Relaxed structures from a DFT study of SF4 adsorbed on bare CoSi2(111), ending in a Si-Co-Si trilayer

They can include metastable forms and reference structures, such as a clean host or a free molecule. Learned potentials proposed many of the starting structures, and made any amorphous part.

A slab (Co27F4SSi54), relaxed in vdW-DF2 with the first 27 atoms held:
86
Lattice="11.6053 0 0 -5.8027 10.0505 0 0 0 29.8932" pbc="T T F"
Si 0 0 5.154
Si 3.869 0 5.154
Si 7.737 0 5.154
Si -1.934 3.35 5.154
Si 1.934 3.35 5.154
Si 5.802 3.35 5.154
Si -3.869 6.7 5.154
Si 0 6.7 5.154
Si 3.869 6.7 5.154
Co 0 2.234 5.944
Co 3.869 2.234 5.944
Co 7.737 2.234 5.944
Co -1.934 5.584 5.944
Co 1.934 5.584 5.944
Co 5.802 5.584 5.944
Co -3.869 8.934 5.944
Co 0 8.934 5.944
Co 3.869 8.934 5.944
Si 1.934 1.116 6.733
Si 5.802 1.116 6.733
Si 9.671 1.116 6.733
Si 0 4.466 6.733
Si 3.869 4.466 6.733
Si 7.737 4.466 6.733
Si -1.934 7.817 6.733
Si 1.934 7.817 6.733
Si 5.802 7.817 6.733
Si -0.033 2.221 8.294
Si 3.873 2.22 8.296
Si 7.762 2.219 8.28
Si -1.917 5.574 8.277
Si 1.922 5.618 8.298
Si 5.81 5.602 8.29
Si -3.863 8.921 8.279
Si 0.02 8.929 8.28
Si 3.873 8.943 8.274
Co 1.92 1.104 9.12
Co -0.002 4.467 9.089
Co 3.857 4.476 9.133
Co 7.762 4.458 9.102
Co -1.911 7.795 9.091
Co 5.816 7.83 9.121
Co 1.94 7.854 9.134
Co 5.843 1.096 9.192
Co 9.651 1.095 9.171
Si 5.814 3.367 9.708
Si -1.936 10.025 9.728
Si 1.914 3.343 9.827
Si -3.86 6.698 9.836
Si -1.914 3.343 9.917
Si 0.016 6.697 9.885
Si 3.877 6.724 9.852
Si 11.595 0.005 9.961
Si 1.952 10.027 10.077
Si 1.879 1.102 11.52
Si 9.655 1.098 11.539
Si -0.006 4.455 11.451
Si 7.799 4.558 11.467
Si -1.881 7.78 11.476
Si 1.973 7.844 11.515
Si 5.825 7.845 11.497
Si 5.884 1.038 11.615
Si 3.88 4.456 11.586
Co 5.868 3.323 11.997
Co -1.94 10.045 12.011
Co 1.926 3.34 12.157
Co -3.833 6.747 12.172
Co 0.052 6.688 12.222
Co 3.897 6.686 12.183
Co -1.934 3.364 12.274
Co 11.582 0.015 12.353
Co 1.93 9.972 12.606
Si 3.889 2.218 12.847
Si 7.755 2.34 12.932
Si 1.94 5.556 12.947
Si 5.843 5.556 12.895
Si -3.871 8.953 12.938
Si -0.001 2.268 13.009
Si -1.906 5.595 12.971
Si 3.95 8.845 13.037
Si -0.114 8.863 13.035
F 3.992 2.182 14.484
F 5.887 5.414 14.529
S 7.607 0.924 14.634
F -0.516 8.882 14.63
F 9.17 1.113 15.367
